Relaxed crystal structures

CaAu5 (P6/mmm), relaxed in r2SCAN:
{"group": "P6/mmm", "cell": {"a": 5.546, "c": 4.648}, "sites": [["Ca", "1a", 0, 0, 0], ["Au", "2c", "1/3", "2/3", 0], ["Au", "3g", 0.5, 0, 0.5]]}
